Crystal record: Ti2Tl3 (Fdd2)

This crystal was built from Ti2In3 (Fdd2; itself a constructed crystal) by replacing In by Tl.

Method
Structure relaxed by r2SCAN in the program VASP. Relaxed separately: PBEsol (Quantum ESPRESSO) and the machine-learned potential PET-OMat-S.

Computing times, on virtual CPUs of a shared Intel Xeon server
Method | k-points | One run
r2SCAN (VASP) | 6×6×6 | not given
PBEsol (Quantum ESPRESSO) | 6×6×6 | 4.7 min on 16 CPUs
PET-OMat-S | n/a | under 1 s on 1 CPU
One run is the wall time to compute the 10-atom cell from scratch, at fixed geometry with those k-points, plus any analysis of its bands, orbitals and charges, which differs between methods.

The density of states is a broadened average over interpolated bands, and can be 20% or more from the value at the Fermi level itself.

Structure
The crystal is orthorhombic (Fdd2). Its primitive cell in fractional coordinates:
a, b, c = 7.728, 6.056, 9.006 Å; α, β, γ = 57.84°, 41.56°, 80.6°
Ti 0.7607 0.2216 0.8291
Ti 0.2216 0.7607 0.1885
Ti 0.0615 0.4209 0.0284
Ti 0.4209 0.0615 0.4893
Tl 0.9556 0.9556 0.0444
Tl 0.2056 0.2056 0.2944
Tl 0.2835 0.6227 0.5061
Tl 0.6227 0.2835 0.5877
Tl 0.6623 0.7439 0.6273
Tl 0.7439 0.6623 0.9665

Properties
Property | r2SCAN | PBEsol | PET-OMat-S
Formation energy (eV/atom) | 0.176 | 0.139 | 0.224
Volume per atom (Å³) | 21.50 | 20.70 | 22.09
Bulk modulus (GPa) | n/a | n/a | 64
Density of states at E_F (states/eV per atom) | 0.65 | 0.71 | n/a

It has no band gap in r2SCAN, and the states at the Fermi level are mainly Ti d.

Stability
At 0 K, PET-OMat-S finds no imaginary vibration in a supercell of 40 atoms. In r2SCAN it is unstable against its elements.